Relaxed point defects in SrTiO3 (Pm-3m)

Each is one defect in a periodic cell, named by the atoms that it adds and removes. Nearby atoms may have rearranged, and its site needn't be the most stable one. Unless it was free, the lattice is the bulk crystal's, which may come from another functional.

V in place of one Ti atom (O36Sr12Ti11V, charge -3), loosely relaxed in r2SCAN:
60
Lattice="3.907 7.8141 3.907 3.907 3.907 -7.8141 -3.907 7.8141 -3.907" pbc="T T T"
Ti 1.937 9.796 -9.77
V 1.941 13.676 -9.767
O -0.021 9.901 -9.62
Sr 3.9 7.804 -7.804
O 2.097 9.775 -7.809
Sr -0.013 11.718 -7.811
Sr 3.887 11.731 -7.828
O 1.814 13.661 -7.818
Sr 3.878 15.622 -7.818
O 3.894 5.741 -5.973
O -0.015 9.628 -5.997
O 3.903 13.526 -5.994
Ti 1.973 5.855 -5.851
O 2.081 7.819 -5.868
Ti 5.851 9.742 -5.856
Ti 1.942 9.766 -5.863
O 1.788 11.717 -5.851
Ti 1.929 13.672 -5.896
Ti 5.843 13.675 -5.862
O 2.09 15.626 -5.866
O 5.693 15.626 -5.852
O 5.726 7.811 -5.849
Ti -1.961 9.767 -5.826
O -0.018 6.006 -5.723
O 3.898 9.902 -5.727
O 2.079 5.872 -3.902
Sr -0.018 7.82 -3.9
Sr 3.902 7.803 -3.918
O -1.842 9.774 -3.905
O 1.805 9.755 -3.91
O 6.007 9.783 -3.898
Sr -0.017 11.711 -3.907
Sr 3.895 11.728 -3.902
Sr 7.808 11.721 -3.903
O 2.094 13.679 -3.911
O 5.718 13.663 -3.906
Sr 3.895 15.616 -3.908
O -0.014 5.732 -2.09
O 3.901 9.625 -2.1
O 0.001 13.536 -2.103
O 2.097 3.913 -1.964
O -1.849 7.82 -1.966
Ti 1.905 9.769 -1.96
O 2.089 11.719 -1.966
Ti 1.945 13.677 -1.963
Ti 1.934 5.857 -1.947
O 1.807 7.812 -1.945
Ti 5.842 9.76 -1.947
O 5.704 11.724 -1.938
O 1.789 15.63 -1.945
O -0.013 2.104 -1.822
O 3.899 6.002 -1.826
O -0.013 9.887 -1.843
O 1.791 5.85 -0.003
Sr 3.889 7.818 0.008
O 2.089 9.781 -0.001
O 5.693 9.763 -0.004
Sr 3.893 11.717 0.001
O 1.789 13.661 -0.012
O 2.098 7.818 1.943

V in place of one Ti atom (O36Sr12Ti11V, charge -2, atomic moments summing to 2.7 μB), relaxed in r2SCAN:
60
Lattice="3.907 7.8141 3.907 3.907 3.907 -7.8141 -3.907 7.8141 -3.907" pbc="T T T"
Sr 0.006 11.728 -11.714
Sr 3.913 7.796 -7.805
O 1.961 9.76 -7.811
Sr 0.008 11.728 -7.828
O 1.946 13.669 -7.78
O -0.01 5.876 -5.855
Ti 1.992 5.862 -5.853
O 3.866 5.856 -5.861
O 1.945 7.82 -5.856
O 5.858 7.844 -5.856
O 0.005 9.769 -5.878
Ti 1.957 9.767 -5.865
O 3.901 9.783 -5.864
Ti 1.944 13.672 -5.899
O 3.908 13.665 -5.857
O 1.957 15.627 -5.851
O 5.851 15.619 -5.86
O 3.896 17.577 -5.859
Ti -1.946 9.768 -5.823
O 1.943 11.714 -5.847
O 1.941 5.869 -3.901
Sr -0.019 7.819 -3.901
Sr 3.924 7.808 -3.914
O -1.948 9.772 -3.942
O 1.964 9.758 -3.913
O 5.867 9.779 -3.899
Sr -0.01 11.713 -3.894
Sr 3.913 11.726 -3.902
O 1.953 13.668 -3.9
O 5.848 13.675 -3.91
Sr 3.904 15.621 -3.909
O -0.003 1.962 -1.957
O 1.963 3.913 -1.967
O 0.005 5.844 -1.951
Ti -1.958 5.892 -1.958
O -1.952 7.783 -1.958
O 1.961 7.807 -1.959
V -1.954 9.767 -1.954
O 0.04 9.771 -1.955
Ti 1.913 9.765 -1.961
O 3.916 9.751 -1.959
O 1.974 11.721 -1.962
O 0.009 13.678 -1.955
Ti 1.965 13.674 -1.965
O 1.948 15.628 -1.964
Ti 1.948 5.86 -1.95
O 3.9 5.858 -1.937
Ti 5.847 9.767 -1.943
O 5.838 11.72 -1.946
O 1.944 5.867 -0.004
Sr -0.008 7.831 -0.009
Sr 3.908 7.82 0.001
O 1.965 9.766 0.002
O 5.859 9.773 -0.008
Sr -0.007 11.712 -0.008
Sr 3.9 11.715 -0.006
O 1.946 13.662 -0.009
Ti 1.957 5.828 1.957
O 1.962 7.822 1.952
Ti 1.952 9.767 1.953

V in place of one Ti atom (O36Sr12Ti11V, atomic moments summing to 0.9 μB), loosely relaxed in r2SCAN:
60
Lattice="3.907 7.8141 3.907 3.907 3.907 -7.8141 -3.907 7.8141 -3.907" pbc="T T T"
O 0.003 9.763 -9.768
V 1.95 13.673 -9.767
O 1.983 5.859 -7.807
O 1.963 9.757 -7.811
Sr 0.005 11.725 -7.817
Sr 3.901 11.723 -7.816
O 1.952 13.675 -7.8
Sr 3.9 15.622 -7.815
O 1.987 3.915 -5.854
O 0.015 5.845 -5.86
Ti 1.925 5.86 -5.855
O 3.988 5.858 -5.861
O 1.987 7.803 -5.858
O 5.858 7.827 -5.859
O 0.003 9.744 -5.872
Ti 1.948 9.768 -5.869
Ti 5.852 9.75 -5.853
Ti 1.949 13.673 -5.875
Ti 5.858 13.672 -5.86
Ti -1.953 9.767 -5.845
O 3.903 9.778 -5.845
O 1.941 11.715 -5.85
O 3.905 13.673 -5.846
O 1.953 15.638 -5.849
Sr -0.004 3.906 -3.895
O 1.986 5.866 -3.914
Sr -0.012 7.822 -3.899
Sr 3.913 7.806 -3.913
O -1.95 9.764 -3.922
O 1.922 9.759 -3.901
O 5.858 9.78 -3.899
Sr -0.009 11.715 -3.905
Sr 3.905 11.72 -3.918
O 1.956 13.669 -3.904
Sr 3.904 15.63 -3.915
O 1.967 3.911 -1.965
O 0.005 5.85 -1.971
Ti -1.951 5.874 -1.96
O -1.947 7.8 -1.955
O 1.923 7.824 -1.957
O -0.077 9.77 -1.953
Ti 1.972 9.767 -1.959
O 3.893 9.783 -1.955
O 1.923 11.713 -1.963
O -0.003 13.679 -1.955
Ti 1.934 13.677 -1.96
O 1.955 15.618 -1.968
Ti 1.954 5.858 -1.944
O 3.905 5.882 -1.944
Ti 5.873 9.764 -1.946
Sr 0.002 0.003 0.002
Sr 0.002 3.903 0.001
O 1.944 5.869 -0.005
Sr 3.905 7.811 0.007
O 1.925 9.77 -0.008
O 5.858 9.773 -0.005
O 1.956 13.663 -0.01
O 3.91 9.769 1.939
O 1.955 7.819 1.952
O 1.954 11.716 1.953

Fe in place of one Ti atom (FeO36Sr12Ti11, charge -2), loosely relaxed in r2SCAN:
60
Lattice="3.907 7.8141 3.907 3.907 3.907 -7.8141 -3.907 7.8141 -3.907" pbc="T T T"
Sr 0.015 11.736 -11.704
Sr 3.93 7.79 -7.79
O 1.957 9.761 -7.807
Sr 0.021 11.736 -7.846
O 1.947 13.67 -7.801
O -0.005 5.865 -5.859
Ti 2.028 5.866 -5.853
O 3.893 5.856 -5.859
O 1.945 7.82 -5.859
O 5.862 7.83 -5.858
Ti 5.865 9.705 -5.853
O 0.006 9.769 -5.869
Ti 1.957 9.767 -5.865
O 3.899 9.774 -5.864
O 1.946 11.715 -5.853
Ti 1.944 13.67 -5.935
O 3.907 13.671 -5.862
Ti 5.859 13.674 -5.861
O 1.951 15.628 -5.852
O 5.854 15.621 -5.862
O 3.901 17.578 -5.86
Ti -1.947 9.772 -5.787
O 1.946 5.865 -3.9
Sr -0.03 7.831 -3.883
Sr 3.938 7.797 -3.933
O -1.948 9.767 -3.92
O 1.96 9.762 -3.914
O 5.861 9.775 -3.9
Sr -0.022 11.705 -3.873
Sr 3.916 11.72 -3.911
O 1.957 13.67 -3.905
O 5.854 13.677 -3.908
Sr 3.905 15.627 -3.916
O -0.002 1.957 -1.954
O 1.96 3.913 -1.961
Ti -1.959 5.924 -1.96
O 0.007 5.851 -1.953
O -1.958 7.801 -1.96
O 1.961 7.808 -1.956
Fe -1.954 9.77 -1.954
O 0.014 9.767 -1.955
Ti 1.878 9.762 -1.963
O 3.91 9.76 -1.954
O 1.968 11.72 -1.957
O 0.005 13.68 -1.954
Ti 1.974 13.674 -1.979
O 1.955 15.628 -1.961
Ti 1.949 5.859 -1.949
O 3.9 5.858 -1.945
Ti 5.837 9.767 -1.931
O 5.847 11.722 -1.949
O 1.948 5.865 -0.007
Sr -0.024 7.833 -0.024
Sr 3.906 7.813 0.01
O 1.957 9.765 0
O 5.858 9.77 -0.003
Sr -0.023 11.706 -0.023
Sr 3.899 11.717 0.002
O 1.952 13.667 -0.007
O 1.957 7.82 1.952

Fe in place of one Ti atom (FeO36Sr12Ti11, atomic moments summing to 1.9 μB), loosely relaxed in r2SCAN:
60
Lattice="3.907 7.8141 3.907 3.907 3.907 -7.8141 -3.907 7.8141 -3.907" pbc="T T T"
O 0.004 9.776 -9.766
O 1.947 15.599 -9.77
O 1.969 5.858 -7.81
O 1.957 9.766 -7.809
Sr 0.029 11.744 -7.837
Sr 3.88 11.748 -7.83
O 1.956 13.679 -7.825
Sr 3.879 15.599 -7.829
O 1.975 3.915 -5.854
O 0.016 5.847 -5.861
Ti 1.948 5.863 -5.856
O 4.006 5.853 -5.87
O 1.982 7.799 -5.864
O 0.001 9.749 -5.856
Ti 5.859 9.748 -5.858
Ti 1.956 9.761 -5.862
O 3.908 9.764 -5.851
O 1.952 11.714 -5.861
Ti 1.95 13.671 -5.873
O 3.909 13.675 -5.857
O 1.956 15.641 -5.853
Ti -1.953 9.77 -5.848
O 1.948 1.952 -3.892
Sr -0.001 3.906 -3.9
O 1.979 5.862 -3.916
Sr -3.88 7.84 -3.892
Sr -0.034 7.839 -3.882
Sr 3.938 7.786 -3.932
O -1.957 9.761 -3.897
O 1.926 9.765 -3.9
O 5.858 9.769 -3.898
Sr -0.032 11.697 -3.885
Sr 3.906 11.721 -3.913
O 1.957 13.675 -3.923
Sr 3.905 15.63 -3.912
O -1.955 3.916 -1.954
O 1.954 3.913 -1.954
Ti -1.955 5.877 -1.956
O -0.002 5.864 -1.964
Ti 1.948 5.865 -1.952
O 3.905 5.878 -1.959
O -1.948 7.842 -1.952
O 1.925 7.828 -1.951
Fe -1.955 9.767 -1.954
Ti 1.956 9.764 -1.958
O 3.89 9.78 -1.953
O 1.932 11.712 -1.962
O -0.005 13.665 -1.956
Ti 1.941 13.668 -1.957
O 1.951 15.614 -1.962
O -0.099 9.774 -1.946
Ti 5.87 9.773 -1.95
Sr 0.025 3.878 0.014
O 1.949 5.862 -0.005
Sr 3.906 7.811 0.006
O 1.938 9.771 -0.006
O 1.956 13.672 -0.01
O 3.904 9.767 1.949
O 1.953 7.805 1.952
Ti 1.952 9.765 1.953

Fe in place of one Ti atom (FeO36Sr12Ti11, charge -3, atomic moments summing to 3.1 μB), loosely relaxed in r2SCAN:
60
Lattice="3.907 7.8141 3.907 3.907 3.907 -7.8141 -3.907 7.8141 -3.907" pbc="T T T"
Sr 0.009 11.739 -11.7
Ti 1.952 9.78 -9.766
Sr 3.915 7.787 -7.8
O 1.968 9.765 -7.812
Sr 0.005 11.729 -7.833
O 1.949 13.653 -7.753
O -0.019 5.874 -5.851
Ti 1.978 5.863 -5.852
O 3.841 5.855 -5.866
O 1.943 7.821 -5.861
O 5.86 7.87 -5.855
O 0.003 9.766 -5.886
Ti 1.954 9.764 -5.859
O 3.904 9.792 -5.865
Ti 1.945 13.668 -5.886
O 3.91 13.667 -5.856
O 1.949 15.624 -5.851
O 3.902 17.564 -5.854
Ti -1.947 9.772 -5.836
O 1.935 11.713 -5.843
O -0.004 13.674 -5.836
O -1.951 9.788 -3.969
O 1.935 5.871 -3.903
Sr -0.021 7.838 -3.882
Sr 3.926 7.789 -3.933
O 1.97 9.756 -3.912
O 5.87 9.773 -3.903
Sr -0.007 11.711 -3.889
Sr 3.912 11.73 -3.907
O 1.957 13.665 -3.892
O 5.84 13.683 -3.912
Sr 3.906 15.62 -3.912
O 1.971 3.914 -1.972
O 0.002 5.836 -1.95
Ti 1.951 5.863 -1.956
O -1.954 7.757 -1.959
O 1.963 7.806 -1.954
Fe -1.954 9.767 -1.954
Ti 1.927 9.764 -1.963
O 3.925 9.753 -1.964
O 1.975 11.721 -1.958
O 5.838 11.72 -1.95
O 0.003 13.69 -1.961
Ti 1.961 13.674 -1.963
O 1.956 15.63 -1.964
O 0.064 9.771 -1.949
Ti 5.852 9.767 -1.945
O 1.938 5.862 -0.002
Sr -0.009 7.84 -0.014
Sr 3.906 7.821 0.005
O 1.973 9.757 0.005
O 5.855 9.775 -0.015
Sr -0.01 11.701 -0.022
Sr 3.9 11.712 -0.001
O 1.943 13.668 -0.005
O 3.903 9.774 1.949
O 1.948 11.708 1.948
Ti 1.953 5.848 1.951
O 1.959 7.827 1.959
Ti 1.953 9.767 1.953
